Relaxed surfaces of Ti7NbN8 (P63/mmc)

Miller indices refer to the conventional cell with roughly a = 3.0 Å, c = 39.9 Å. A slab's termination, or an adsorbate's site, needn't be the most stable one. Unless it was free, the lattice is the bulk crystal's, which may come from another functional.

A (1 0 -1 11) slab (80 N, 10 Nb and 70 Ti atoms), relaxed in r2SCAN with the first 58 atoms held:
160
Lattice="2.9923 0 0 1.4962 48.9005 0 0 0 24.7292" pbc="T T F"
N 2.992 1.095 10.527
Ti 1.496 2.593 10.538
N 1.496 46.999 10.503
Ti 2.992 48.544 10.548
N 2.992 4.104 10.559
Ti 1.496 5.599 10.569
N 2.992 7.09 10.575
Ti 1.496 8.589 10.587
N 2.992 10.088 10.6
Ti 1.496 11.578 10.606
N 2.992 13.074 10.615
Ti 1.496 14.584 10.636
N 2.992 16.082 10.648
Ti 1.496 17.534 10.626
N 2.992 19.079 10.672
Nb 1.496 20.688 10.763
N 2.992 25.294 10.878
Ti 1.496 29.798 10.92
N 2.992 34.286 10.951
Ti 1.496 38.783 10.987
N 2.992 43.278 11.022
Ti 2.992 23.339 11.601
N 1.496 27.799 11.612
Ti 2.992 32.284 11.64
N 1.496 36.769 11.668
Ti 2.992 41.229 11.679
N 2.992 21.29 12.258
Ti 1.496 25.785 12.293
N 2.992 30.281 12.33
Ti 1.496 34.77 12.36
N 2.992 39.274 12.403
Nb 1.496 43.879 12.517
Ti 2.992 1.083 12.644
N 2.992 45.488 12.609
N 2.992 48.485 12.632
N 1.496 2.593 12.665
Ti 2.992 4.089 12.674
N 1.496 5.579 12.681
Ti 2.992 7.078 12.693
N 1.496 8.577 12.705
Ti 2.992 10.068 12.711
N 1.496 11.563 12.721
Ti 2.992 13.074 12.742
Ti 2.992 16.023 12.732
Ti 1.496 47.033 12.654
N 1.496 14.572 12.753
N 1.496 17.569 12.777
Nb 2.992 19.177 12.868
N 1.496 23.783 12.983
Ti 2.992 28.287 13.025
N 1.496 32.776 13.056
Ti 2.992 37.272 13.093
N 1.496 41.767 13.128
Ti 1.496 21.828 13.707
N 2.992 26.288 13.717
Ti 1.496 30.773 13.746
N 2.992 35.258 13.774
Ti 1.496 39.718 13.785
Ti 2.992 26.148 7.567
N 1.496 30.666 7.56
Ti 2.992 35.207 7.621
N 1.496 39.683 7.607
Ti 2.992 44.301 7.665
N 2.992 24.282 8.108
Ti 1.496 28.876 8.149
N 2.992 33.374 8.199
Ti 1.496 37.883 8.208
N 2.992 42.436 8.275
N 2.992 48.57 8.301
N 1.496 2.632 8.38
N 1.496 5.616 8.395
N 1.496 8.609 8.425
N 1.496 11.602 8.438
Nb 1.496 46.99 8.407
Ti 2.992 1.135 8.519
N 1.496 14.589 8.462
N 1.496 17.619 8.473
N 1.496 20.604 8.524
Ti 2.992 31.384 8.547
Ti 2.992 4.137 8.557
Ti 2.992 7.105 8.577
Ti 2.992 10.107 8.598
Ti 2.992 13.094 8.619
Ti 2.992 16.086 8.639
Ti 2.992 40.369 8.605
Ti 2.992 19.07 8.659
Nb 2.992 22.209 8.749
N 1.496 26.742 8.754
N 1.496 35.767 8.83
N 1.496 44.825 8.922
Ti 1.496 24.733 9.454
N 2.992 29.275 9.491
N 2.992 38.293 9.533
Ti 1.496 33.762 9.57
Ti 1.496 42.759 9.58
N 1.496 22.777 10.191
Ti 2.992 27.246 10.168
N 1.496 31.778 10.197
Ti 2.992 36.263 10.222
N 1.496 40.797 10.244
Nb 2.992 45.385 10.426
N 1.496 19.773 14.392
Ti 2.992 24.327 14.446
N 1.496 28.785 14.466
Ti 2.992 33.297 14.504
N 1.496 37.789 14.54
Nb 2.992 42.387 14.591
N 1.496 43.992 14.734
Ti 2.992 45.56 14.742
N 1.496 46.994 14.728
N 2.992 1.077 14.778
Ti 1.496 2.596 14.776
N 2.992 4.07 14.782
Ti 1.496 5.545 14.797
N 2.992 7.057 14.812
Ti 1.496 8.569 14.824
N 2.992 10.045 14.828
Ti 1.496 11.525 14.836
N 2.992 16.04 14.799
Ti 2.992 48.454 14.761
N 2.992 13.041 14.86
Ti 1.496 14.528 14.913
Nb 1.496 17.667 14.952
N 2.992 22.295 15.086
Ti 1.496 26.804 15.092
N 2.992 31.273 15.177
Ti 1.496 35.814 15.157
N 2.992 40.281 15.188
N 1.496 24.803 15.841
N 1.496 33.805 15.899
Ti 2.992 20.054 16.087
Ti 2.992 29.187 16.122
Ti 2.992 38.212 16.201
N 2.992 18.127 16.416
Ti 1.496 22.634 16.451
N 2.992 27.186 16.462
Ti 1.496 31.685 16.524
N 2.992 36.208 16.53
Nb 1.496 40.896 16.601
Ti 1.496 44.002 16.72
Ti 1.496 46.981 16.743
Ti 2.992 1.071 16.77
Ti 2.992 4.05 16.788
Ti 2.992 7.042 16.808
Ti 2.992 10.003 16.833
Nb 2.992 16.002 16.848
N 2.992 42.475 16.833
N 1.496 2.551 16.946
Ti 2.992 13.022 16.875
N 2.992 45.45 16.905
N 2.992 48.479 16.927
N 1.496 5.546 16.962
N 1.496 8.529 16.997
N 1.496 11.508 16.994
N 1.496 20.849 17.027
Ti 2.992 25.352 17.041
N 1.496 14.459 17.123
N 1.496 29.888 17.111
Ti 2.992 34.364 17.101
N 1.496 38.964 17.173

A (10-11) slab (64 N, 8 Nb and 56 Ti atoms), relaxed in r2SCAN with the first 55 atoms held:
128
Lattice="2.9923 0 0 1.4962 39.8172 0 0 0 27.2786" pbc="T T F"
N 1.496 38.145 11.405
Ti 2.992 26.762 11.528
Ti 2.992 1.985 11.643
Ti 1.496 14.541 11.596
N 1.496 18.208 11.836
N 2.992 5.661 11.883
Ti 2.992 32.036 11.872
Nb 2.992 9.462 12.131
Ti 1.496 21.865 12.074
N 2.992 35.659 12.108
N 1.496 25.542 12.314
Ti 2.992 39.311 12.346
N 2.992 13.263 12.379
N 1.496 3.147 12.585
Ti 2.992 16.94 12.619
Nb 1.496 29.343 12.562
Ti 1.496 6.769 12.821
N 1.496 33.144 12.81
N 2.992 20.597 12.857
Ti 1.496 36.82 13.05
Ti 2.992 24.264 13.096
Ti 1.496 12.043 13.165
N 2.992 0.66 13.288
N 2.992 27.929 13.335
N 1.496 15.666 13.401
Ti 2.992 4.328 13.527
N 2.992 30.644 13.512
Ti 1.496 19.318 13.639
N 2.992 7.992 13.766
Ti 2.992 34.309 13.751
N 2.992 10.708 13.943
N 1.496 22.971 13.878
N 2.992 37.976 13.991
Ti 1.496 26.594 14.114
Ti 1.496 1.816 14.229
Ti 2.992 14.372 14.182
N 2.992 18.039 14.422
N 1.496 5.493 14.469
Ti 1.496 31.867 14.458
Nb 1.496 9.294 14.717
Ti 2.992 21.697 14.66
N 1.496 35.49 14.694
N 2.992 25.373 14.9
Ti 1.496 39.143 14.932
N 1.496 13.095 14.965
Nb 2.992 29.174 15.148
N 2.992 2.978 15.17
Ti 1.496 16.771 15.204
Ti 2.992 6.601 15.407
N 1.496 20.428 15.443
N 2.992 32.975 15.396
Ti 2.992 36.652 15.635
Ti 1.496 24.096 15.682
Ti 2.992 11.874 15.751
N 1.496 0.492 15.874
Nb 1.496 29.665 7.536
Ti 2.992 24.548 8.137
N 2.992 28.254 8.13
N 2.992 30.987 8.306
Ti 1.496 19.536 8.7
N 1.496 23.317 8.656
Ti 2.992 34.63 8.784
Ti 1.496 27.042 8.896
N 2.992 38.374 9.013
N 2.992 18.317 9.215
Ti 1.496 32.083 9.229
Ti 1.496 2.155 9.261
N 1.496 6 9.537
Ti 2.992 22.111 9.494
N 1.496 35.741 9.495
N 2.992 25.733 9.715
Ti 1.496 39.324 9.681
N 2.992 3.28 9.938
N 1.496 13.246 10.04
Nb 2.992 29.502 10.012
Ti 1.496 17.122 10.166
N 1.496 20.757 10.248
N 2.992 33.282 10.21
Ti 2.992 6.884 10.303
Ti 2.992 36.954 10.344
Ti 1.496 24.45 10.544
Ti 2.992 12.268 10.649
N 1.496 0.832 10.692
N 1.496 28.087 10.732
Ti 1.496 4.487 10.816
N 2.992 15.849 10.846
N 1.496 30.816 10.909
Ti 2.992 19.502 11.084
Ti 1.496 34.449 11.215
N 1.496 8.163 11.265
N 2.992 23.132 11.285
N 1.496 10.86 11.442
N 1.496 27.778 15.832
N 2.992 15.496 15.983
N 1.496 30.474 16.015
Ti 1.496 4.188 16.063
N 1.496 7.821 16.369
Ti 2.992 19.136 16.434
N 2.992 22.813 16.383
N 1.496 10.552 16.548
Ti 1.496 34.15 16.463
Ti 2.992 26.363 16.632
N 1.496 37.805 16.587
Ti 1.496 14.181 16.743
Ti 2.992 1.683 16.935
N 1.496 17.836 17.047
Ti 2.992 31.752 16.976
N 2.992 5.354 17.068
Ti 1.496 21.481 17.147
N 1.496 25.392 17.241
Nb 2.992 9.134 17.266
N 2.992 35.357 17.34
N 2.992 12.912 17.568
Ti 2.992 39.131 17.598
Ti 2.992 16.529 17.681
N 1.496 32.637 17.742
N 1.496 2.897 17.783
N 2.992 20.46 17.812
Ti 1.496 6.555 18.049
Ti 1.496 36.482 18.018
N 2.992 0.264 18.266
Ti 1.496 11.604 18.383
Ti 2.992 4.007 18.495
N 1.496 15.346 18.624
N 2.992 7.652 18.972
N 2.992 10.383 19.148
Ti 2.992 14.127 19.129
Nb 1.496 8.974 19.74

A (10-13) slab (80 N, 10 Nb and 70 Ti atoms), relaxed in r2SCAN with the first 83 atoms held:
160
Lattice="2.9923 0 0 1.4962 40.4862 0 0 0 29.8527" pbc="T T F"
N 1.496 14.412 11.68
N 2.992 1.602 11.814
N 2.992 19.372 11.771
N 1.496 24.346 11.864
Ti 1.496 33.355 11.866
Nb 1.496 7.924 12.171
N 2.992 39.532 12.195
Ti 2.992 13.029 12.29
Ti 2.992 30.843 12.255
Ti 1.496 18.004 12.383
Ti 2.992 5.165 12.512
Ti 2.992 22.979 12.476
Nb 1.496 28.084 12.595
N 1.496 36.962 12.572
Ti 1.496 2.653 12.9
N 1.496 11.662 12.903
N 2.992 16.636 12.996
N 2.992 34.406 12.952
N 1.496 21.596 13.086
N 2.992 26.583 13.182
Ti 2.992 0.072 13.276
N 1.496 31.822 13.327
Ti 2.992 10.351 13.526
N 1.496 6.257 13.605
Ti 1.496 15.278 13.61
Ti 2.992 20.232 13.699
N 2.992 29.253 13.704
Ti 2.992 37.998 13.655
Ti 1.496 25.159 13.783
N 2.992 3.688 13.983
Ti 1.496 35.438 14.034
N 1.496 8.927 14.128
N 2.992 13.914 14.223
N 1.496 18.875 14.314
N 1.496 1.104 14.358
N 2.992 23.848 14.407
Ti 2.992 32.857 14.409
Nb 2.992 7.426 14.714
N 1.496 39.035 14.738
Ti 1.496 12.531 14.833
Ti 1.496 30.345 14.798
Ti 2.992 17.506 14.926
Ti 1.496 22.481 15.02
Ti 1.496 4.667 15.055
Nb 2.992 27.586 15.138
N 2.992 36.464 15.115
Ti 2.992 2.155 15.443
N 2.992 11.164 15.446
N 1.496 16.138 15.539
N 1.496 33.908 15.495
N 2.992 21.099 15.629
N 1.496 26.085 15.725
Ti 2.992 40.061 15.819
N 2.992 31.325 15.87
N 2.992 5.759 16.149
Ti 1.496 9.853 16.07
Ti 2.992 14.78 16.153
Ti 1.496 19.735 16.243
N 1.496 28.756 16.247
Ti 1.496 37.501 16.198
Ti 2.992 24.661 16.326
N 1.496 3.19 16.526
Ti 2.992 34.94 16.577
N 2.992 8.43 16.671
N 1.496 13.416 16.767
N 2.992 0.607 16.901
N 2.992 18.377 16.857
N 1.496 23.35 16.95
Ti 1.496 32.36 16.952
Nb 1.496 6.929 17.258
Ti 2.992 29.848 17.341
N 2.992 38.537 17.281
Ti 2.992 12.034 17.376
Ti 1.496 17.009 17.47
Ti 2.992 4.17 17.598
Ti 2.992 21.983 17.563
Nb 1.496 27.089 17.681
N 1.496 35.966 17.658
Ti 1.496 1.657 17.987
N 1.496 10.667 17.989
N 2.992 33.411 18.038
N 2.992 15.64 18.082
N 1.496 20.601 18.172
Ti 2.992 23.788 7.608
Nb 1.496 29.037 7.654
N 1.496 22.499 7.971
N 2.992 27.561 8.053
Ti 2.992 1.07 8.358
Ti 1.496 26.242 8.639
N 2.992 30.245 8.593
Ti 2.992 39.002 8.651
Ti 2.992 21.201 8.763
Ti 1.496 36.424 9.033
N 2.992 4.82 9.15
N 1.496 2.068 9.212
N 1.496 19.794 9.207
N 2.992 24.828 9.284
Ti 2.992 33.843 9.448
N 1.496 40.008 9.631
Ti 1.496 31.217 9.664
Ti 1.496 5.609 10.029
Ti 2.992 18.523 9.956
Ti 1.496 23.462 9.962
N 2.992 37.441 9.988
Nb 2.992 28.556 10.081
Ti 2.992 3.175 10.226
N 1.496 17.094 10.418
N 1.496 34.878 10.383
N 2.992 11.943 10.574
N 2.992 22.071 10.559
N 1.496 27.057 10.605
Ti 1.496 0.547 10.738
N 2.992 32.306 10.751
N 2.992 6.751 11.137
Ti 1.496 10.9 11.06
N 1.496 29.753 11.15
Ti 1.496 38.487 11.083
Ti 2.992 15.795 11.178
Ti 1.496 20.718 11.188
Ti 2.992 25.647 11.178
N 1.496 4.18 11.412
Ti 2.992 35.918 11.455
N 2.992 9.396 11.667
N 2.992 25.617 18.188
N 1.496 30.806 18.416
Ti 1.496 39.498 18.494
N 1.496 5.255 18.707
Ti 2.992 9.365 18.671
Ti 1.496 14.296 18.665
Ti 2.992 19.218 18.675
N 2.992 28.262 18.7
Ti 1.496 24.112 18.794
Ti 2.992 37 18.982
N 2.992 2.708 19.098
N 1.496 7.952 19.248
N 2.992 12.941 19.293
N 2.992 23.069 19.278
N 1.496 17.918 19.434
Ti 1.496 34.461 19.36
N 1.496 0.176 19.477
N 1.496 38.032 19.623
Nb 2.992 6.45 19.771
Ti 1.496 29.399 19.827
Ti 2.992 31.914 19.782
Ti 1.496 11.549 19.889
Ti 2.992 16.488 19.898
N 2.992 35.436 20.019
Ti 1.496 3.777 20.211
Ti 2.992 1.177 20.345
N 1.496 32.848 20.423
N 2.992 10.182 20.568
N 1.496 15.218 20.646
N 2.992 30.157 20.698
Ti 2.992 13.811 21.089
Ti 1.496 8.767 21.21
N 2.992 4.762 21.264
N 2.992 7.452 21.801
N 1.496 12.512 21.879
Nb 1.496 5.975 22.198
Ti 2.992 11.223 22.243

A (10-10) slab (64 N, 8 Nb and 56 Ti atoms), relaxed in r2SCAN:
128
Lattice="2.9923 0 0 0 39.7328 0 0 0 26.0094" pbc="T T F"
Nb 1.496 29.8 7.582
N 0 28.436 8.257
N 0 31.163 8.257
N 0 21.019 8.44
N 0 38.58 8.44
Ti 0 2.449 8.48
N 0 6.289 8.461
N 0 13.577 8.461
Ti 0 17.417 8.48
Ti 0 24.776 8.475
Ti 0 34.823 8.475
Ti 1.496 20.031 9.046
Ti 1.496 39.568 9.046
N 1.496 3.617 9.078
N 1.496 16.249 9.078
N 1.496 23.619 9.108
Ti 1.496 27.283 9.103
Ti 1.496 32.316 9.103
N 1.496 35.981 9.108
Ti 1.496 7.231 9.16
Ti 1.496 12.635 9.16
Ti 0 4.882 9.847
Ti 0 14.984 9.847
Ti 0 22.346 9.865
Ti 0 37.253 9.865
N 0 1.234 9.983
N 0 8.582 10.003
N 0 11.285 10.003
N 0 18.632 9.983
N 0 26.02 9.989
N 0 33.579 9.989
Nb 0 29.8 10.07
N 1.496 6.137 10.817
Nb 1.496 9.933 10.757
N 1.496 13.729 10.817
N 1.496 21.093 10.828
N 1.496 38.507 10.828
Ti 1.496 2.443 10.904
Ti 1.496 17.423 10.904
Ti 1.496 24.798 10.915
N 1.496 28.437 10.872
N 1.496 31.162 10.872
Ti 1.496 34.802 10.915
Ti 0 0.047 11.685
N 0 3.684 11.699
Ti 0 7.341 11.71
Ti 0 12.525 11.71
N 0 16.183 11.699
Ti 0 19.819 11.685
N 0 23.53 11.71
Ti 0 27.147 11.712
Ti 0 32.452 11.712
N 0 36.069 11.71
N 1.496 8.575 12.538
N 1.496 11.292 12.538
N 1.496 1.211 12.601
Ti 1.496 4.888 12.552
Ti 1.496 14.978 12.552
N 1.496 18.656 12.601
Ti 1.496 22.314 12.583
N 1.496 25.996 12.617
N 1.496 33.603 12.617
Ti 1.496 37.285 12.583
Nb 1.496 29.8 12.657
Ti 0 2.447 13.426
N 0 6.13 13.392
Nb 0 9.933 13.352
N 0 13.737 13.392
Ti 0 17.419 13.426
N 0 21.077 13.408
N 0 38.522 13.408
Ti 0 24.755 13.457
N 0 28.441 13.472
N 0 31.158 13.472
Ti 0 34.844 13.457
N 1.496 3.664 14.299
Ti 1.496 7.281 14.297
Ti 1.496 12.586 14.297
N 1.496 16.202 14.299
Ti 1.496 19.913 14.325
N 1.496 23.55 14.31
Ti 1.496 27.208 14.3
Ti 1.496 32.392 14.3
N 1.496 36.049 14.31
Ti 1.496 39.686 14.325
Ti 0 4.931 15.095
N 0 8.57 15.137
N 0 11.296 15.137
Ti 0 14.935 15.095
Ti 0 22.309 15.105
Ti 0 37.29 15.105
N 0 1.226 15.181
N 0 18.64 15.181
N 0 26.004 15.193
N 0 33.595 15.193
Nb 0 29.8 15.253
Nb 1.496 9.933 15.939
N 1.496 6.153 16.021
N 1.496 13.713 16.021
N 1.496 21.1 16.026
N 1.496 28.448 16.006
N 1.496 31.151 16.006
N 1.496 38.499 16.026
Ti 1.496 2.48 16.144
Ti 1.496 17.387 16.144
Ti 1.496 24.749 16.162
Ti 1.496 34.85 16.162
Ti 0 27.098 16.849
Ti 0 32.502 16.849
N 0 3.752 16.901
Ti 0 7.416 16.906
Ti 0 12.45 16.906
N 0 16.114 16.901
N 0 23.483 16.931
N 0 36.116 16.931
Ti 0 0.164 16.963
Ti 0 19.702 16.963
Ti 1.496 4.91 17.534
Ti 1.496 14.956 17.534
Ti 1.496 22.316 17.53
N 1.496 26.156 17.548
N 1.496 33.443 17.548
Ti 1.496 37.283 17.53
N 1.496 1.153 17.57
N 1.496 18.714 17.57
N 1.496 8.569 17.752
N 1.496 11.297 17.752
Nb 0 9.933 18.428
